Relaxed structures from a DFT study of Pt on S's site in free-standing monolayer 1T-PtS2

They can include metastable forms and reference structures, such as a clean host or a free molecule. Learned potentials proposed many of the starting structures, and made any amorphous part.

A slab (Pt26S49, charge +2), relaxed in r2SCAN+rVV10:
75
Lattice="17.6178 0 0 -8.8089 15.2574 0 0 0 18" pbc="T T F"
S 5.247 0.982 7.538
S 8.8 1.013 7.504
S 12.351 1.009 7.521
S 10.548 4.069 7.507
S 14.078 4.078 7.483
S -1.746 7.108 7.522
S 8.77 7.143 7.547
S 12.321 7.139 7.507
S -3.524 10.181 7.505
S 0.019 10.158 7.537
S -1.745 13.213 7.508
S 1.783 13.214 7.537
S -5.274 13.274 7.539
S 1.728 1.037 7.614
S 15.906 0.991 7.586
S 0.048 4.038 7.586
S 3.476 4.008 7.608
S 6.985 4.049 7.583
S 1.769 7.097 7.575
S 5.254 7.103 7.569
S 3.535 10.165 7.569
S 7.047 10.207 7.569
S 10.557 10.236 7.584
S 5.309 13.229 7.575
S 8.838 13.296 7.609
Pt 12.327 3.06 8.748
Pt 15.838 3.062 8.75
Pt 14.085 6.104 8.748
Pt 10.574 0.002 8.76
Pt 14.1 0.011 8.801
Pt 5.279 3.015 8.76
Pt 8.789 3.055 8.754
Pt -0.006 6.093 8.801
Pt 3.505 6.071 8.829
Pt 7.033 6.085 8.792
Pt 10.559 6.11 8.755
Pt 1.766 9.145 8.801
Pt -1.762 9.151 8.761
Pt 5.289 9.153 8.809
Pt 8.818 9.175 8.793
Pt 12.32 9.17 8.754
Pt -7.019 12.23 8.761
Pt -3.507 12.209 8.757
Pt 0.013 12.199 8.77
Pt 3.534 12.207 8.801
Pt 7.066 12.239 8.829
Pt -5.267 15.247 8.827
Pt -1.756 15.242 8.757
Pt 0.011 0.052 8.907
Pt 1.723 3.017 8.906
S 7.023 2.005 10.024
S 10.552 2.051 9.987
S 14.086 2.063 10.014
S -1.791 5.079 10.014
S 8.817 5.081 10.023
S 12.317 5.095 9.989
S -3.547 8.145 9.987
S -0.02 8.134 10.027
S 7.07 8.124 10.028
S 10.579 8.133 10.023
S -5.272 11.224 10.025
S -1.765 11.185 10.001
S 1.762 11.189 10.034
S -3.492 14.223 10.037
S 0.002 14.245 10.001
S 3.516 14.26 10.027
S 5.266 5.017 10.055
S 1.726 5.076 10.109
S 3.53 8.122 10.052
S 5.302 11.192 10.052
S 8.858 11.24 10.055
S 7.038 14.277 10.109
Pt -0.133 2.112 10.392
S 2.878 1.605 10.517
S -6.997 15.011 10.516

A slab (Pt26S49, charge +2), relaxed in r2SCAN+rVV10:
75
Lattice="17.6178 0 0 -8.8089 15.2574 0 0 0 18" pbc="T T F"
S 16.432 1.466 7.462
S -0.103 3.343 7.462
S 1.927 0.922 7.786
S 3.571 4.052 7.779
S 8.846 13.19 7.782
S 5.33 0.972 7.939
S 12.341 1.055 7.934
S 7.067 4.048 7.913
S 14.015 4.113 7.9
S -1.791 7.095 7.932
S 1.701 7.07 7.873
S 5.268 7.127 7.88
S 8.808 7.121 7.908
S -0.015 10.179 7.934
S 3.497 10.188 7.915
S 7.033 10.184 7.882
S 10.598 10.166 7.914
S -5.224 13.207 7.94
S 1.749 13.234 7.935
S 5.299 13.302 7.876
S 8.829 1.002 7.981
S 10.558 4.068 7.956
S 12.326 7.132 7.955
S -3.501 10.163 7.98
S -1.739 13.211 7.987
Pt 0.078 0.039 8.93
Pt 1.766 2.963 8.928
Pt 5.283 3.045 9.123
Pt 15.802 3.082 9.099
Pt 3.501 6.061 9.084
Pt 7.032 6.106 9.134
Pt 1.751 9.129 9.148
Pt 5.276 9.16 9.133
Pt 8.799 9.167 9.135
Pt -7.042 12.212 9.124
Pt 7.072 12.247 9.087
Pt 10.588 0 9.209
Pt 14.094 0.047 9.176
Pt 8.803 3.052 9.201
Pt 12.316 3.075 9.202
Pt -0.04 6.08 9.172
Pt 10.55 6.116 9.184
Pt 14.066 6.105 9.2
Pt -1.753 9.14 9.207
Pt -5.289 9.16 9.201
Pt -3.507 12.195 9.222
Pt 0.018 12.196 9.212
Pt 3.54 12.228 9.15
Pt -5.246 15.235 9.171
Pt -1.743 15.249 9.222
S 3.456 2.082 10.339
S 1.71 4.95 10.264
S 5.252 5.082 10.348
S -7.121 14.276 10.34
S 7.139 14.353 10.268
S 7.021 2.051 10.435
S 14.136 2.071 10.416
S -1.771 5.032 10.413
S 8.777 5.105 10.415
S 0.017 8.063 10.358
S 3.518 8.085 10.362
S 7.031 8.146 10.368
S 10.539 8.156 10.415
S -5.312 11.204 10.435
S 1.812 11.159 10.404
S 5.327 11.219 10.364
S 8.796 11.22 10.35
S 3.596 14.262 10.361
Pt 0.026 2.02 10.538
S 10.574 2.042 10.462
S 12.305 5.103 10.452
S -3.527 8.131 10.461
S -1.739 11.164 10.466
S -3.514 14.235 10.474
S 0.033 14.233 10.467

A slab (Pt26S49, charge +2, net moment 2 μB), relaxed in r2SCAN+rVV10:
75
Lattice="17.6178 0 0 -8.8089 15.2574 0 0 0 18" pbc="T T F"
S 5.293 1.021 7.65
S 15.853 1.019 7.65
S -0.005 4.072 7.647
S 3.551 4.085 7.638
S 8.809 13.186 7.639
S 1.752 1.021 7.695
S 8.808 1.021 7.682
S 12.331 1.018 7.667
S 7.057 4.071 7.679
S 10.564 4.066 7.687
S 14.065 4.085 7.664
S -1.763 7.122 7.667
S 1.762 7.123 7.661
S 5.286 7.127 7.689
S 8.812 7.119 7.692
S 12.333 7.127 7.688
S -3.526 10.171 7.686
S -0.002 10.169 7.688
S 3.528 10.169 7.696
S 7.043 10.166 7.687
S 10.575 10.162 7.679
S -5.284 13.213 7.65
S -1.765 13.226 7.673
S 1.764 13.229 7.692
S 5.286 13.22 7.664
Pt 1.763 3.067 8.833
Pt 15.853 3.053 8.842
Pt 8.797 15.244 8.835
Pt 7.044 0.005 8.917
Pt 10.571 0.013 8.919
Pt 14.096 0.003 8.901
Pt 8.807 3.049 8.935
Pt 5.285 3.057 8.904
Pt 12.33 3.051 8.923
Pt -3.522 6.105 8.922
Pt -0.002 6.102 8.898
Pt 3.522 6.096 8.914
Pt 7.046 6.104 8.93
Pt 10.574 6.102 8.943
Pt -1.769 9.149 8.92
Pt 1.762 9.147 8.93
Pt -5.282 9.158 8.937
Pt 5.291 9.153 8.936
Pt 8.808 9.156 8.932
Pt -3.528 12.209 8.917
Pt -0.006 12.212 8.924
Pt 3.528 12.209 8.929
Pt 7.056 12.207 8.917
Pt 10.568 12.203 8.906
Pt -5.282 15.255 8.877
S 3.494 2.038 10.132
S 14.13 2.035 10.139
S -1.742 5.055 10.14
S 1.742 5.06 10.142
S -7.062 14.262 10.133
S 7.061 14.267 10.142
S 7.032 2.036 10.165
S 10.575 2.04 10.181
S 5.279 5.079 10.164
S 8.804 5.085 10.173
S 12.341 5.083 10.172
S -3.523 8.132 10.181
S -0.004 8.124 10.169
S 3.522 8.125 10.177
S 7.052 8.135 10.183
S 10.57 8.143 10.169
S -5.291 11.203 10.167
S -1.768 11.191 10.17
S 1.76 11.19 10.152
S 5.296 11.198 10.176
S 8.814 11.197 10.17
S -3.535 14.249 10.152
S -0.004 14.249 10.171
S 3.532 14.252 10.168
Pt 0.004 2.029 10.362

A slab (Pt26S49), relaxed in r2SCAN+rVV10:
75
Lattice="17.6178 0 0 -8.8089 15.2574 0 0 0 18" pbc="T T F"
S 3.539 4.078 7.632
S 14.079 4.078 7.631
S 8.809 13.204 7.631
S 1.748 1.025 7.656
S 5.282 1.019 7.652
S 8.809 1.019 7.657
S 12.336 1.019 7.652
S 15.87 1.025 7.655
S 0.001 4.053 7.657
S 7.05 4.068 7.659
S 10.567 4.068 7.658
S -1.761 7.117 7.652
S 1.761 7.117 7.652
S 5.286 7.123 7.659
S 8.809 7.12 7.661
S 12.332 7.124 7.659
S -3.526 10.171 7.657
S 0 10.171 7.654
S 3.525 10.171 7.657
S 7.045 10.168 7.658
S 10.573 10.169 7.659
S -5.288 13.225 7.653
S -1.763 13.224 7.654
S 1.763 13.224 7.654
S 5.288 13.226 7.651
Pt 3.517 0.004 8.893
Pt 7.045 0.001 8.899
Pt 10.573 0.001 8.898
Pt 14.101 0.004 8.892
Pt 1.77 3.056 8.872
Pt 5.279 3.053 8.897
Pt 8.809 3.05 8.906
Pt 12.339 3.053 8.896
Pt 15.848 3.056 8.872
Pt -3.521 6.097 8.897
Pt 0 6.096 8.893
Pt 3.522 6.097 8.897
Pt 7.047 6.103 8.904
Pt 10.572 6.103 8.904
Pt -5.284 9.155 8.907
Pt -1.762 9.152 8.899
Pt 1.762 9.152 8.898
Pt 5.284 9.155 8.907
Pt 8.809 9.155 8.905
Pt -7.052 12.211 8.897
Pt -3.526 12.208 8.899
Pt 0 12.206 8.898
Pt 3.526 12.208 8.898
Pt 7.052 12.211 8.896
Pt 8.809 15.248 8.87
S 3.505 2.034 10.142
S 7.042 2.034 10.146
S 10.576 2.034 10.146
S 14.113 2.033 10.141
S -1.751 5.07 10.141
S 1.751 5.07 10.142
S 5.282 5.084 10.145
S 12.337 5.083 10.145
S -3.52 8.133 10.147
S 0 8.133 10.141
S 3.52 8.133 10.146
S -5.288 11.194 10.147
S -1.763 11.189 10.143
S 1.763 11.189 10.142
S 5.288 11.194 10.146
S 8.809 11.194 10.145
S -3.528 14.243 10.141
S 0 14.242 10.142
S 3.528 14.243 10.14
S -7.056 14.257 10.141
S 7.056 14.257 10.14
S 8.809 5.086 10.15
S 7.047 8.137 10.15
S 10.571 8.137 10.151
Pt 0 2.033 10.369

A slab (Pt26S49, charge +1, net moment 1 μB), relaxed in r2SCAN+rVV10:
75
Lattice="17.6178 0 0 -8.8089 15.2574 0 0 0 18" pbc="T T F"
S 5.27 1.013 7.65
S 8.808 1.009 7.633
S 3.529 4.072 7.625
S 7.04 4.053 7.619
S 10.575 4.053 7.619
S 14.086 4.072 7.628
S 5.268 7.123 7.621
S 8.808 7.121 7.628
S 12.348 7.122 7.621
S -3.517 10.175 7.637
S -0.001 10.169 7.646
S 3.515 10.176 7.638
S 7.036 10.184 7.622
S 10.58 10.184 7.621
S -1.764 13.223 7.644
S 1.763 13.223 7.645
S 8.808 13.216 7.629
S 1.741 1.029 7.685
S 12.344 1.012 7.651
S 15.871 1.028 7.685
S -0.002 4.051 7.687
S -1.752 7.111 7.652
S 1.749 7.111 7.652
S -5.29 13.237 7.652
S 5.287 13.238 7.653
Pt 7.039 6.098 8.848
Pt 10.576 6.098 8.848
Pt 8.808 9.163 8.849
Pt 3.518 0.004 8.908
Pt 7.045 -0.001 8.885
Pt 10.57 -0.001 8.887
Pt 14.096 0.004 8.911
Pt 8.808 3.047 8.867
Pt 1.778 3.064 8.908
Pt 5.277 3.054 8.881
Pt 12.337 3.053 8.884
Pt 15.837 3.062 8.908
Pt -0.002 6.1 8.913
Pt 3.52 6.095 8.885
Pt 14.094 6.096 8.886
Pt -5.283 9.156 8.871
Pt -1.761 9.154 8.889
Pt 1.759 9.154 8.89
Pt 5.281 9.156 8.873
Pt -3.524 12.208 8.887
Pt -0.001 12.206 8.888
Pt 3.522 12.208 8.889
Pt 7.053 12.212 8.887
Pt 10.564 12.211 8.884
Pt 8.806 15.238 8.91
S 7.048 2.041 10.122
S 10.566 2.04 10.123
S 5.291 5.089 10.123
S 8.807 5.09 10.099
S 12.324 5.089 10.124
S -3.531 8.137 10.125
S -0.001 8.144 10.145
S 3.529 8.135 10.125
S 7.052 8.133 10.102
S 10.565 8.134 10.101
S -5.291 11.185 10.124
S -1.765 11.189 10.131
S 1.763 11.188 10.132
S 5.289 11.185 10.124
S 8.809 11.182 10.126
S -3.521 14.239 10.139
S -0.002 14.244 10.129
S 3.516 14.238 10.143
S 3.517 2.034 10.159
S 14.098 2.034 10.16
S -1.759 5.082 10.16
S 1.756 5.083 10.161
S -7.049 14.247 10.159
S 7.045 14.247 10.162
Pt -0.001 2.035 10.381

A slab (Pt26S49, charge +1, net moment 1 μB), relaxed in HSE06:
75
Lattice="17.6268 0 0 -8.8134 15.2653 0 0 0 18" pbc="T T F"
S 8.811 13.201 7.649
S 1.755 1.023 7.672
S 5.291 1.018 7.658
S 8.811 1.017 7.671
S 12.332 1.018 7.659
S 15.868 1.023 7.672
S -0.002 4.065 7.673
S 3.549 4.087 7.651
S 7.053 4.069 7.661
S 10.57 4.069 7.661
S 14.073 4.087 7.651
S -1.766 7.129 7.658
S 1.762 7.129 7.658
S 5.285 7.129 7.66
S 8.812 7.125 7.654
S 12.338 7.129 7.661
S -3.526 10.179 7.67
S -0.002 10.179 7.673
S 3.522 10.179 7.67
S 7.044 10.176 7.661
S 10.579 10.176 7.661
S -5.287 13.228 7.657
S -1.764 13.231 7.673
S 1.76 13.231 7.673
S 5.283 13.228 7.658
Pt 1.774 3.062 8.834
Pt 15.849 3.062 8.834
Pt 8.811 15.252 8.832
Pt 3.526 0 8.875
Pt 7.049 0.002 8.892
Pt 10.574 0.002 8.893
Pt 14.096 0 8.876
Pt 5.292 3.06 8.882
Pt 8.811 3.053 8.892
Pt 12.331 3.06 8.883
Pt -0.002 6.111 8.877
Pt 3.531 6.109 8.883
Pt 7.051 6.108 8.882
Pt 10.572 6.108 8.882
Pt 14.092 6.109 8.883
Pt -5.289 9.161 8.891
Pt -1.765 9.16 8.892
Pt 1.761 9.16 8.892
Pt 5.285 9.161 8.891
Pt 8.812 9.158 8.881
Pt -3.528 12.213 8.891
Pt -0.002 12.213 8.896
Pt 3.524 12.213 8.892
Pt 7.05 12.206 8.881
Pt 10.573 12.206 8.881
S 3.502 2.038 10.091
S 7.044 2.041 10.113
S 10.579 2.041 10.113
S 14.121 2.039 10.091
S -1.756 5.07 10.092
S 1.752 5.07 10.092
S 5.292 5.093 10.113
S 8.811 5.095 10.108
S 12.331 5.093 10.113
S -3.529 8.136 10.113
S -0.002 8.136 10.112
S 3.525 8.136 10.113
S 7.053 8.14 10.107
S 10.57 8.14 10.107
S -5.297 11.198 10.112
S -1.768 11.194 10.118
S 1.763 11.194 10.119
S 5.293 11.198 10.113
S 8.812 11.19 10.112
S -7.066 14.267 10.09
S -3.534 14.252 10.112
S -0.002 14.252 10.119
S 3.53 14.252 10.113
S 7.062 14.267 10.09
Pt -0.002 2.036 10.351

A slab (Pt26S49, charge +2), relaxed in HSE06:
75
Lattice="17.6268 0 0 -8.8134 15.2653 0 0 0 18" pbc="T T F"
S 1.767 1.015 7.669
S 5.302 1.018 7.665
S 8.814 1.018 7.693
S 12.326 1.018 7.665
S 15.861 1.015 7.668
S 0 4.075 7.668
S 3.563 4.093 7.673
S 7.058 4.07 7.68
S 10.568 4.07 7.679
S 14.063 4.093 7.671
S -1.769 7.135 7.664
S 1.77 7.135 7.666
S 5.29 7.132 7.681
S 8.812 7.125 7.672
S 12.336 7.132 7.678
S -3.525 10.177 7.693
S 0.001 10.176 7.697
S 3.526 10.177 7.695
S 7.045 10.172 7.681
S 10.581 10.171 7.68
S -5.282 13.218 7.665
S -1.763 13.231 7.697
S 1.764 13.231 7.697
S 5.282 13.219 7.666
S 8.813 13.186 7.673
Pt 1.779 3.062 8.799
Pt 15.847 3.063 8.797
Pt 8.814 15.246 8.799
Pt 7.053 0.002 8.909
Pt 10.575 0.002 8.909
Pt 5.303 3.062 8.897
Pt 8.813 3.055 8.913
Pt 12.324 3.062 8.896
Pt 0 6.116 8.874
Pt 3.54 6.115 8.898
Pt 7.054 6.109 8.903
Pt 10.571 6.109 8.902
Pt 14.086 6.114 8.895
Pt -5.289 9.159 8.912
Pt -1.765 9.159 8.909
Pt 1.765 9.16 8.91
Pt 5.289 9.159 8.915
Pt 8.813 9.155 8.903
Pt -3.526 12.21 8.909
Pt 0 12.212 8.911
Pt 3.527 12.211 8.91
Pt 7.051 12.196 8.898
Pt 10.576 12.195 8.897
Pt -5.278 15.26 8.875
Pt 5.28 15.261 8.875
S 3.49 2.039 10.078
S 7.044 2.042 10.132
S 10.583 2.042 10.131
S 14.137 2.041 10.077
S -1.749 5.056 10.076
S 1.748 5.055 10.078
S 5.296 5.093 10.136
S 8.813 5.095 10.127
S 12.33 5.094 10.134
S -3.527 8.132 10.131
S 0 8.127 10.126
S 3.527 8.133 10.133
S 7.056 8.139 10.128
S 10.571 8.139 10.127
S -5.296 11.197 10.132
S -1.766 11.192 10.137
S 1.766 11.193 10.138
S 5.296 11.198 10.133
S 8.814 11.185 10.136
S -7.071 14.276 10.078
S -3.536 14.254 10.126
S 0.001 14.252 10.137
S 3.538 14.255 10.127
S 7.073 14.277 10.079
Pt -0.002 2.035 10.336

A slab (Pt26S49, charge -1, net moment 1 μB), relaxed in r2SCAN+rVV10:
75
Lattice="17.6178 0 0 -8.8089 15.2574 0 0 0 18" pbc="T T F"
S 3.649 4.142 7.584
S 14.053 4.089 7.641
S 8.805 13.179 7.64
S 1.733 1.025 7.678
S 5.28 1.022 7.671
S 8.806 1.025 7.684
S 12.332 1.014 7.679
S 15.854 1.017 7.685
S -0.009 4.041 7.678
S 7.054 4.075 7.678
S 10.559 4.073 7.677
S -1.769 7.115 7.671
S 1.762 7.114 7.672
S 5.294 7.124 7.678
S 8.81 7.122 7.688
S 12.325 7.126 7.685
S -3.531 10.168 7.677
S -0.004 10.168 7.669
S 3.528 10.167 7.684
S 7.044 10.16 7.677
S 10.571 10.164 7.685
S -5.294 13.221 7.671
S -1.768 13.223 7.669
S 1.759 13.223 7.673
S 5.282 13.226 7.679
Pt 3.509 0.008 8.907
Pt 7.039 0.001 8.917
Pt 10.568 0 8.923
Pt 14.092 -0.001 8.925
Pt 1.748 3.045 8.895
Pt 15.824 3.048 8.89
Pt 5.286 3.058 8.912
Pt 8.804 3.051 8.934
Pt 12.338 3.051 8.923
Pt -0.001 6.088 8.907
Pt 3.528 6.101 8.912
Pt 7.047 6.104 8.928
Pt 10.57 6.1 8.932
Pt 14.093 6.096 8.918
Pt -1.764 9.149 8.917
Pt 1.758 9.148 8.917
Pt -5.286 9.155 8.934
Pt 5.282 9.152 8.934
Pt 8.805 9.157 8.932
Pt -3.53 12.208 8.917
Pt -0.004 12.204 8.915
Pt 3.522 12.205 8.923
Pt 7.048 12.213 8.923
Pt 10.563 12.21 8.918
Pt 8.789 15.233 8.89
S 3.502 2.047 10.134
S 1.762 5.062 10.134
S 7.034 2.022 10.178
S 10.585 2.026 10.18
S 14.108 2.025 10.174
S -1.756 5.063 10.153
S 5.282 5.085 10.16
S 8.808 5.082 10.176
S 12.336 5.082 10.169
S -3.519 8.134 10.173
S -0.003 8.13 10.158
S 3.506 8.134 10.179
S 7.043 8.14 10.176
S 10.57 8.138 10.18
S -5.287 11.196 10.173
S -1.765 11.188 10.161
S 1.755 11.186 10.162
S 5.284 11.207 10.18
S 8.807 11.195 10.169
S -3.532 14.243 10.158
S -0.006 14.237 10.162
S 3.516 14.237 10.171
S -7.064 14.258 10.152
S 7.046 14.258 10.174
Pt -0.074 1.993 10.416

A slab (Pt26S49, charge -1, net moment 1 μB), relaxed in r2SCAN+rVV10:
75
Lattice="17.6178 0 0 -8.8089 15.2574 0 0 0 18" pbc="T T F"
S 3.561 4.09 7.639
S 13.968 4.141 7.585
S 8.81 13.18 7.639
S 1.761 1.018 7.684
S 5.282 1.014 7.677
S 8.809 1.026 7.682
S 12.335 1.023 7.671
S 15.882 1.027 7.679
S 0.004 4.042 7.678
S 7.057 4.074 7.674
S 10.56 4.076 7.677
S -1.765 7.115 7.67
S 1.765 7.116 7.669
S 5.289 7.128 7.683
S 8.804 7.123 7.686
S 12.321 7.126 7.677
S -3.531 10.168 7.682
S 0.001 10.169 7.667
S 3.528 10.17 7.676
S 7.043 10.165 7.684
S 10.571 10.161 7.675
S -5.285 13.227 7.677
S -1.763 13.224 7.671
S 1.764 13.224 7.667
S 5.291 13.223 7.67
Pt 3.523 0 8.924
Pt 7.047 0.002 8.921
Pt 10.575 0.002 8.916
Pt 14.105 0.009 8.907
Pt -1.752 3.046 8.897
Pt 1.79 3.049 8.889
Pt 5.277 3.052 8.92
Pt 8.81 3.052 8.932
Pt 12.329 3.059 8.911
Pt -0.002 6.089 8.906
Pt 3.522 6.097 8.916
Pt 7.044 6.101 8.93
Pt 10.567 6.105 8.926
Pt 14.087 6.102 8.911
Pt -1.761 9.15 8.915
Pt -5.285 9.153 8.932
Pt 1.761 9.15 8.916
Pt 5.283 9.156 8.933
Pt 8.81 9.158 8.93
Pt -7.052 12.213 8.921
Pt -3.525 12.206 8.921
Pt 0.001 12.205 8.913
Pt 3.527 12.209 8.916
Pt 7.051 12.21 8.917
Pt -8.793 15.234 8.889
S 14.112 2.048 10.135
S -1.765 5.064 10.134
S 3.507 2.027 10.172
S 7.03 2.027 10.178
S 10.58 2.023 10.177
S 1.753 5.064 10.151
S 5.279 5.084 10.167
S 8.806 5.084 10.174
S 12.333 5.086 10.158
S -3.509 8.135 10.177
S -0.001 8.131 10.157
S 3.515 8.135 10.171
S 7.045 8.139 10.178
S 10.571 8.141 10.174
S -5.287 11.208 10.178
S -1.758 11.187 10.16
S 1.762 11.189 10.159
S 5.283 11.197 10.172
S 8.808 11.196 10.168
S -3.52 14.238 10.169
S 0.003 14.238 10.16
S 3.528 14.244 10.157
S -7.049 14.259 10.172
S 7.062 14.259 10.152
Pt 0.071 1.993 10.415

A slab (Pt26S49, charge -2, net moment 2 μB), relaxed in r2SCAN+rVV10:
75
Lattice="17.6178 0 0 -8.8089 15.2574 0 0 0 18" pbc="T T F"
S 3.57 4.085 7.645
S 13.959 4.147 7.583
S 3.476 10.199 7.637
S 8.818 13.176 7.643
S 1.766 1.015 7.689
S 5.285 1.016 7.69
S 8.803 1.011 7.675
S 12.335 1.023 7.678
S 15.887 1.024 7.68
S 0.011 4.039 7.68
S 7.064 4.073 7.692
S 10.56 4.072 7.699
S -1.765 7.115 7.678
S 1.771 7.114 7.672
S 5.301 7.121 7.697
S 8.808 7.12 7.709
S 12.324 7.127 7.698
S -3.521 10.179 7.674
S 0.012 10.175 7.663
S 7.054 10.156 7.696
S 10.576 10.155 7.69
S -5.283 13.225 7.689
S -1.76 13.222 7.673
S 1.765 13.211 7.663
S 5.294 13.219 7.671
Pt 7.051 0.001 8.93
Pt 10.576 0.009 8.921
Pt 14.108 0.006 8.908
Pt -1.746 3.043 8.898
Pt 1.797 3.048 8.895
Pt 8.818 3.038 8.949
Pt 5.283 3.051 8.934
Pt 12.332 3.056 8.922
Pt 0.002 6.089 8.909
Pt 3.528 6.096 8.922
Pt 7.048 6.103 8.949
Pt 10.571 6.103 8.946
Pt 14.09 6.101 8.922
Pt -1.767 9.145 8.921
Pt 1.768 9.15 8.914
Pt -5.269 9.153 8.948
Pt 5.289 9.152 8.939
Pt 8.81 9.154 8.948
Pt -7.048 12.209 8.932
Pt -3.523 12.202 8.929
Pt 0.005 12.204 8.915
Pt 3.531 12.203 8.914
Pt 7.056 12.206 8.92
Pt -8.788 15.229 8.893
Pt -5.282 15.255 8.935
S 14.12 2.044 10.137
S -1.758 5.058 10.138
S 3.508 2.025 10.183
S 7.033 2.022 10.193
S 10.59 2.031 10.203
S 1.755 5.063 10.156
S 5.281 5.082 10.18
S 8.813 5.094 10.201
S 12.338 5.083 10.176
S -3.511 8.123 10.202
S 0.009 8.128 10.163
S 3.515 8.136 10.167
S 7.105 8.105 10.234
S 10.566 8.13 10.2
S -5.282 11.208 10.192
S -1.755 11.181 10.16
S 1.768 11.185 10.156
S 5.283 11.197 10.167
S 8.81 11.195 10.178
S -3.515 14.235 10.183
S 0.01 14.239 10.161
S 3.537 14.237 10.163
S -7.047 14.258 10.182
S 7.064 14.258 10.155
Pt 0.078 1.989 10.417

A slab (Pt26S49, charge -2), relaxed in r2SCAN+rVV10:
75
Lattice="17.6178 0 0 -8.8089 15.2574 0 0 0 18" pbc="T T F"
S 13.825 4.225 7.531
S 1.772 1.012 7.697
S 5.278 1.013 7.705
S 8.809 1.034 7.723
S 12.331 1.031 7.702
S 15.882 1.039 7.704
S -0.005 4.036 7.704
S 3.572 4.102 7.653
S 7.075 4.081 7.7
S 10.555 4.089 7.702
S -1.774 7.116 7.702
S 1.761 7.12 7.693
S 5.291 7.131 7.715
S 8.799 7.127 7.721
S 12.307 7.125 7.702
S 10.574 10.143 7.701
S -3.537 10.165 7.722
S -0.002 10.172 7.698
S 3.524 10.173 7.706
S 7.042 10.164 7.716
S -5.284 13.233 7.705
S -1.765 13.226 7.704
S 1.761 13.226 7.699
S 5.286 13.225 7.694
S 8.804 13.166 7.654
Pt 10.575 0.005 8.949
Pt 14.108 0.019 8.93
Pt 1.808 3.048 8.897
Pt 5.266 3.055 8.948
Pt 12.315 3.071 8.934
Pt -0.009 6.083 8.929
Pt 3.519 6.102 8.941
Pt 14.07 6.11 8.933
Pt -1.763 9.15 8.949
Pt 1.758 9.151 8.945
Pt -0.002 12.208 8.946
Pt 3.525 12.213 8.946
Pt 7.047 12.212 8.942
Pt 10.559 12.222 8.949
Pt -8.782 15.22 8.897
Pt 3.524 0.001 8.956
Pt 7.043 0.007 8.955
Pt -1.698 3.016 8.966
Pt 8.816 3.054 8.974
Pt 7.039 6.098 8.966
Pt 10.56 6.11 8.96
Pt -5.283 9.149 8.974
Pt 5.28 9.158 8.965
Pt 8.81 9.166 8.966
Pt -3.531 12.207 8.955
S 14.126 2.068 10.141
S -1.774 5.044 10.141
S 3.487 2.012 10.215
S 7.004 2.025 10.218
S 10.586 2.017 10.223
S 1.751 5.056 10.164
S 5.267 5.085 10.198
S 8.803 5.084 10.21
S 12.324 5.092 10.186
S -3.5 8.134 10.222
S -0.001 8.129 10.186
S 3.51 8.138 10.203
S 7.04 8.142 10.213
S 10.57 8.144 10.21
S -5.298 11.232 10.218
S -1.76 11.189 10.195
S 1.76 11.191 10.192
S 5.279 11.202 10.204
S 8.802 11.206 10.199
S -3.523 14.241 10.205
S 0.001 14.24 10.195
S 3.531 14.247 10.186
S -7.045 14.285 10.216
S 7.068 14.266 10.165
Pt 0.194 1.923 10.469

A slab (Pt26S49, charge +2), relaxed in HSE06:
75
Lattice="17.6268 0 0 -8.8134 15.2653 0 0 0 18" pbc="T T F"
S 8.805 1.009 7.509
S 12.359 1.003 7.524
S 10.556 4.069 7.494
S 14.093 4.076 7.477
S -1.74 7.114 7.524
S 8.775 7.146 7.539
S 12.33 7.142 7.494
S -3.522 10.189 7.508
S 0.022 10.165 7.549
S -1.747 13.221 7.522
S 1.784 13.217 7.549
S 5.241 0.98 7.555
S 15.917 0.989 7.607
S 0.051 4.04 7.607
S 3.468 4.006 7.633
S 6.986 4.048 7.579
S 1.773 7.1 7.591
S 5.255 7.106 7.579
S 3.538 10.169 7.584
S 7.049 10.214 7.579
S 10.563 10.244 7.579
S 5.314 13.233 7.591
S -5.279 13.29 7.554
S 8.841 13.311 7.632
S 1.72 1.042 7.65
Pt 10.58 0 8.746
Pt 5.294 3.024 8.749
Pt 8.804 3.055 8.73
Pt 12.335 3.06 8.719
Pt 15.841 3.067 8.742
Pt 10.569 6.11 8.722
Pt 14.094 6.106 8.719
Pt -1.761 9.156 8.746
Pt 12.333 9.166 8.73
Pt -7.022 12.222 8.749
Pt -3.51 12.215 8.748
Pt -1.757 15.251 8.748
Pt 14.105 0.009 8.793
Pt -0.006 6.099 8.793
Pt 3.508 6.074 8.826
Pt 7.043 6.092 8.773
Pt 1.768 9.15 8.795
Pt 5.293 9.156 8.801
Pt 8.822 9.173 8.773
Pt 0.012 12.205 8.762
Pt 3.536 12.212 8.795
Pt 7.07 12.244 8.826
Pt -5.28 15.26 8.841
Pt 0 0.063 8.921
Pt 1.708 3.021 8.921
S 10.563 2.056 9.942
S 12.325 5.097 9.936
S -3.549 8.142 9.942
S 7.038 2.016 9.981
S 14.085 2.067 9.977
S 5.284 5.022 10.017
S -1.798 5.086 9.977
S 8.831 5.084 9.975
S -0.022 8.141 9.997
S 3.534 8.126 10.025
S 7.081 8.124 9.99
S 10.589 8.129 9.975
S -5.278 11.215 9.981
S -1.767 11.189 9.97
S 1.762 11.195 10.006
S 5.306 11.195 10.025
S 8.869 11.232 10.017
S -3.494 14.23 10.01
S 0.002 14.254 9.97
S 3.515 14.267 9.997
S 1.724 5.089 10.089
S 7.031 14.281 10.089
Pt -0.151 2.122 10.407
S 2.863 1.596 10.523
S -7.001 15.041 10.523
